Relaxed point defects in BaGd2O4 (Pnma)

Each is one defect in a periodic cell, named by the atoms that it adds and removes. Nearby atoms may have rearranged, and its site needn't be the most stable one. Unless it was free, the lattice is the bulk crystal's, which may come from another functional.

One Gd vacancy (Ba12Gd23O48, net moment 6 μB), relaxed in r2SCAN:
83
Lattice="10.499 0 0 0 10.5422 0 10.499 10.5422 12.2599" pbc="T T T"
O 1.197 2.67 0.202
O 1.206 6.158 0.172
O 1.193 9.656 0.181
O 4.489 2.7 0.922
O 4.511 6.163 0.904
O 4.487 9.639 0.927
Gd 9.614 2.636 1.291
Gd 6.054 4.415 1.331
Gd 9.691 6.16 1.34
Gd 9.619 9.668 1.292
Gd 6.035 7.929 1.353
Gd 5.891 11.438 1.428
Ba 2.639 4.373 1.726
Ba 2.597 7.947 1.791
O 7.413 2.649 1.972
O 7.475 6.158 1.96
O 7.415 9.692 2.01
Ba 2.213 11.449 2.431
O 10.29 7.932 2.621
O 10.098 11.439 2.557
O 10.216 4.336 2.735
O 5.224 4.458 3.516
O 5.138 7.893 3.499
O 5.002 11.439 3.512
O 12.876 9.413 4.01
O 12.932 13.541 3.98
O 12.71 6.201 4.132
Ba 7.801 4.435 4.247
Ba 7.807 7.853 4.287
Ba 8.119 11.319 4.281
Gd 11.427 4.523 4.669
Gd 11.251 8.077 4.731
Gd 4.437 6.177 4.783
Gd 4.468 9.658 4.782
Gd 4.505 13.226 4.769
O 9.753 6.13 5.182
O 9.529 9.426 5.314
O 10.555 12.054 5.781
O 6.503 6.148 5.931
O 6.512 9.664 5.949
O 6.697 13.219 5.917
O 14.525 7.908 6.412
O 14.548 11.485 6.385
O 14.528 14.953 6.397
O 11.147 11.54 6.876
O 11.118 14.82 6.926
O 11.244 7.922 7.053
Gd 9.708 16.702 7.428
Gd 16.546 7.928 7.496
Gd 9.595 9.563 7.5
Gd 16.587 11.433 7.46
Gd 16.57 14.961 7.501
Gd 9.61 13.261 7.7
Ba 13.17 9.68 7.925
Ba 13.205 13.228 7.912
Ba 13.139 16.722 7.95
O 8.297 7.888 8.183
O 8.314 11.418 8.176
O 8.291 14.982 8.224
O 15.934 9.692 8.802
O 15.922 13.193 8.789
O 15.921 16.704 8.796
O 10.776 9.727 9.497
O 10.726 16.683 9.52
O 10.691 13.172 9.563
O 13.53 11.444 10.155
O 13.519 14.946 10.221
O 13.523 18.464 10.199
Ba 18.391 16.709 10.429
Ba 18.343 9.698 10.455
Ba 18.303 13.175 10.525
Gd 14.909 9.69 10.919
Gd 14.899 13.179 10.911
Gd 11.295 14.959 10.902
Gd 14.943 16.712 10.884
Gd 11.292 18.472 10.857
Gd 11.359 11.42 10.973
O 16.466 14.946 11.313
O 16.464 18.475 11.323
O 16.43 11.437 11.364
O 19.734 11.426 11.948
O 19.726 14.97 11.994
O 19.732 18.438 11.977
